Relaxed surfaces of NbW9 (Cmmm)

Miller indices refer to the conventional cell with roughly a = 22.5 Å, b = 4.5 Å, c = 3.2 Å. A slab's termination, or an adsorbate's site, needn't be the most stable one. Unless it was free, the lattice is the bulk crystal's, which may come from another functional.

A (100) slab (1 Nb and 9 W atoms), relaxed in r2SCAN with the first 2 atoms held:
10
Lattice="3.1788 0 0 0 4.4964 0 0 0 23.7621" pbc="T T F"
W 0 0 11.865
W 1.589 2.248 11.863
W 0 0 7.475
W 1.589 2.248 7.468
W 1.589 0 9.621
W 0 2.248 9.632
W 1.589 0 14.083
W 0 2.248 14.113
W 1.589 2.248 16.226
Nb 0 0 16.406

A (511) slab (5 Nb and 45 W atoms), relaxed in r2SCAN:
50
Lattice="5.5066 0 0 1.8343 12.9865 0 0 0 23.8134" pbc="T T F"
Nb 1.84 1.302 7.333
W 4.58 1.325 7.476
W 2.748 3.941 7.499
W 5.498 3.914 7.499
W 3.663 6.499 7.51
W 6.416 6.498 7.511
W 1.835 9.077 7.503
W 4.592 9.078 7.499
W 2.765 11.618 7.476
W 5.517 11.67 7.486
Nb 0.016 0.009 9.641
W 2.759 0.004 9.636
W 3.658 2.603 9.64
W 6.425 10.357 9.649
W 0.919 2.63 9.653
W 1.829 5.201 9.668
W 4.582 5.2 9.665
W 2.752 7.785 9.666
W 5.503 7.787 9.669
W 3.673 10.377 9.656
W 1.838 1.316 11.9
W 4.592 1.334 11.909
W 2.754 3.905 11.904
W 5.504 3.9 11.898
W 0.917 6.488 11.909
W 3.674 6.493 11.915
W 1.832 9.077 11.913
W 4.586 9.059 11.905
W 2.753 11.689 11.907
Nb 5.506 11.689 11.907
W 0.919 2.607 14.148
W 3.674 2.605 14.145
W 1.842 5.192 14.145
W 4.596 5.192 14.148
W 2.752 0.036 14.165
W 5.504 0.016 14.158
W 2.752 7.763 14.161
W 5.519 7.79 14.174
Nb 3.655 10.383 14.173
W 6.418 10.388 14.177
W 1.836 1.316 16.311
W 4.585 1.315 16.315
W 2.762 3.894 16.303
W 5.515 3.893 16.303
W 0.923 6.452 16.314
W 3.679 6.479 16.314
W 4.597 9.067 16.337
W 5.495 11.709 16.328
W 2.74 11.761 16.337
Nb 1.831 9.091 16.48

A (010) slab (5 Nb and 45 W atoms), relaxed in r2SCAN:
50
Lattice="3.1788 0 0 0 22.498 0 0 0 23.7728" pbc="T T F"
Nb 0 0 7.343
W 1.589 11.249 7.423
W 1.589 2.311 7.485
W 0 4.513 7.483
W 1.589 6.751 7.479
W 0 9.003 7.467
W 0 13.495 7.467
W 1.589 15.747 7.479
W 0 17.985 7.483
W 1.589 20.187 7.485
W 1.589 0 9.612
W 0 2.253 9.632
W 1.589 4.511 9.644
W 0 6.752 9.637
W 1.589 8.977 9.634
Nb 0 11.249 9.644
W 1.589 13.521 9.634
W 0 15.746 9.637
W 1.589 17.987 9.644
W 0 20.245 9.632
Nb 0 0 11.886
W 1.589 2.288 11.886
W 0 4.506 11.886
W 1.589 6.746 11.886
W 0 8.98 11.886
W 1.589 11.249 11.886
W 0 13.518 11.886
W 1.589 15.752 11.886
W 0 17.992 11.886
W 1.589 20.21 11.886
W 0 2.253 14.141
W 1.589 4.511 14.129
W 0 6.752 14.136
W 1.589 8.977 14.139
Nb 0 11.249 14.128
W 1.589 13.521 14.139
W 0 15.746 14.136
W 1.589 17.987 14.129
W 0 20.245 14.141
W 1.589 0 14.161
W 1.589 2.311 16.288
W 0 4.513 16.29
W 1.589 6.751 16.294
W 0 9.003 16.306
W 0 13.495 16.306
W 1.589 15.747 16.294
W 0 17.985 16.29
W 1.589 20.187 16.288
Nb 0 0 16.43
W 1.589 11.249 16.35

A (110) slab (6 Nb and 54 W atoms), relaxed in r2SCAN:
60
Lattice="3.1788 0 0 0 22.9429 0 0 0 28.0077" pbc="T T F"
Nb 0 22.816 7.479
W 1.589 20.696 7.942
W 1.589 9.124 8.034
W 0 7.083 8.368
W 0 18.53 8.375
W 1.589 4.884 8.795
W 1.589 16.345 8.79
W 0 2.692 9.171
W 0 14.14 9.215
W 1.589 0.453 9.543
W 1.589 11.948 9.545
W 0 9.719 10.011
W 0 21.158 10.059
W 1.589 7.481 10.516
W 1.589 18.953 10.496
W 0 5.29 10.923
W 0 16.754 10.919
W 1.589 3.108 11.339
W 1.589 14.576 11.34
Nb 0 0.876 11.788
Nb 0 12.344 11.781
W 1.589 10.111 12.242
W 1.589 21.586 12.256
W 0 7.938 12.691
W 0 19.402 12.693
W 1.589 5.736 13.133
W 1.589 17.206 13.125
W 0 3.535 13.553
W 0 15.009 13.568
W 1.589 1.327 14.011
W 1.589 12.788 13.997
W 0 22.049 14.44
W 0 10.58 14.454
W 1.589 8.379 14.875
W 1.589 19.852 14.883
W 0 6.177 15.317
W 0 17.656 15.315
W 1.589 4.004 15.766
W 1.589 15.472 15.752
Nb 0 1.771 16.227
Nb 0 13.239 16.22
W 1.589 11.007 16.669
W 1.589 22.482 16.667
W 0 8.825 17.085
W 0 20.304 17.088
W 1.589 6.634 17.492
W 1.589 18.105 17.512
W 0 15.9 17.949
W 0 4.396 17.997
W 1.589 2.167 18.463
W 1.589 13.662 18.465
W 0 11.423 18.837
W 0 22.918 18.792
W 1.589 9.231 19.213
W 1.589 20.713 19.218
W 0 7.032 19.64
W 0 18.528 19.632
W 1.589 4.991 19.973
W 1.589 16.362 20.066
Nb 0 14.242 20.529
